Relaxed structures from a DFT study of a vacancy of Se next to a vacancy of Se in WSe2 (P63/mmc); 2H polytype, at the measured lattice

They can include metastable forms, forms that only their symmetry keeps from distorting, and reference structures, such as a clean host or a free molecule. Many lattices were held, and may come from another functional. Learned potentials proposed many of the starting structures, and made any amorphous part.

A supercell with the defect (78 Se and 40 W atoms), relaxed in r2SCAN:
118
Lattice="6.564 -11.3692 0 3.282 0 12.96 -11.487 -8.5269 0" pbc="T T T"
Se -3.285 -18.947 1.564
Se -4.924 -16.109 1.57
Se -1.641 -16.106 1.569
Se -6.563 -13.265 1.569
Se -3.281 -13.265 1.57
Se 0.004 -13.264 1.573
Se 3.287 -13.261 1.578
Se -8.206 -10.422 1.562
Se -4.922 -10.422 1.568
Se -1.64 -10.423 1.572
Se 1.642 -10.424 1.575
Se 4.921 -10.429 1.576
Se -6.563 -7.578 1.567
Se -3.281 -7.579 1.571
Se -0.001 -7.581 1.571
Se 3.282 -7.583 1.572
Se -4.92 -4.735 1.572
Se -1.642 -4.736 1.572
Se 1.638 -4.737 1.569
Se -0.011 -1.893 1.569
W -4.923 -18.004 3.24
W -1.642 -18.003 3.236
W -6.564 -15.16 3.24
W -3.282 -15.16 3.239
W 0.001 -15.16 3.241
W -8.206 -12.315 3.235
W -4.923 -12.317 3.239
W -1.64 -12.317 3.241
W 1.644 -12.317 3.245
W -9.848 -9.474 3.228
W -6.567 -9.474 3.235
W -3.283 -9.474 3.24
W 0 -9.474 3.242
W 3.283 -9.476 3.244
W -4.923 -6.632 3.239
W -1.64 -6.631 3.241
W 1.641 -6.632 3.239
W -3.28 -3.788 3.244
W 0 -3.787 3.24
W 4.925 -12.317 3.251
Se -3.281 -18.957 4.904
Se -4.923 -16.109 4.909
Se -1.642 -16.11 4.908
Se -6.566 -13.263 4.907
Se -3.283 -13.265 4.909
Se -0.001 -13.266 4.911
Se 3.284 -13.265 4.918
Se -8.211 -10.419 4.902
Se -4.927 -10.421 4.907
Se -1.643 -10.422 4.91
Se 1.641 -10.421 4.913
Se 4.926 -10.42 4.915
Se -6.566 -7.581 4.905
Se -3.283 -7.579 4.909
Se 0.001 -7.578 4.91
Se 3.282 -7.578 4.91
Se -4.924 -4.739 4.91
Se -1.637 -4.736 4.911
Se 1.643 -4.735 4.907
Se 0.011 -1.893 4.91
Se -1.719 -18.11 8.064
Se -3.281 -15.175 8.054
Se -0.013 -15.188 8.056
Se 3.297 -15.155 8.057
Se -4.93 -12.311 8.054
Se -1.631 -12.321 8.057
Se 1.678 -12.327 8.058
Se 5.065 -12.332 8.066
Se 6.646 -9.573 8.067
Se -6.694 -9.491 8.065
Se -3.308 -9.47 8.057
Se 0.007 -9.469 8.06
Se 3.312 -9.481 8.059
Se -4.942 -6.645 8.056
Se -1.627 -6.601 8.058
Se 1.656 -6.605 8.058
Se 4.937 -6.626 8.057
Se 0.062 -3.664 8.066
Se 3.243 -3.673 8.067
W -1.664 -16.151 9.72
W 1.64 -16.116 9.72
W -3.282 -13.27 9.72
W 0.016 -13.279 9.72
W 3.34 -13.267 9.72
W 8.209 -10.698 9.72
W -4.968 -10.422 9.719
W -1.649 -10.417 9.72
W 1.661 -10.426 9.72
W 4.973 -10.445 9.72
W -6.605 -7.606 9.72
W -3.283 -7.57 9.719
W 0.012 -7.561 9.72
W 3.299 -7.573 9.72
W 6.584 -7.61 9.72
W -1.61 -4.691 9.72
W 1.651 -4.687 9.72
W 4.912 -4.708 9.72
W 0.251 -1.753 9.721
W 3.047 -1.758 9.72
Se -1.719 -18.11 11.376
Se -3.281 -15.175 11.385
Se -0.013 -15.188 11.383
Se 3.297 -15.155 11.383
Se -4.929 -12.311 11.384
Se -1.631 -12.32 11.382
Se 1.678 -12.327 11.382
Se 5.065 -12.332 11.375
Se 6.647 -9.572 11.373
Se -6.692 -9.492 11.375
Se -3.307 -9.47 11.382
Se 0.007 -9.469 11.38
Se 3.313 -9.481 11.381
Se -4.941 -6.644 11.383
Se -1.627 -6.6 11.382
Se 1.656 -6.604 11.382
Se 4.938 -6.626 11.383
Se 0.062 -3.664 11.375
Se 3.244 -3.673 11.373
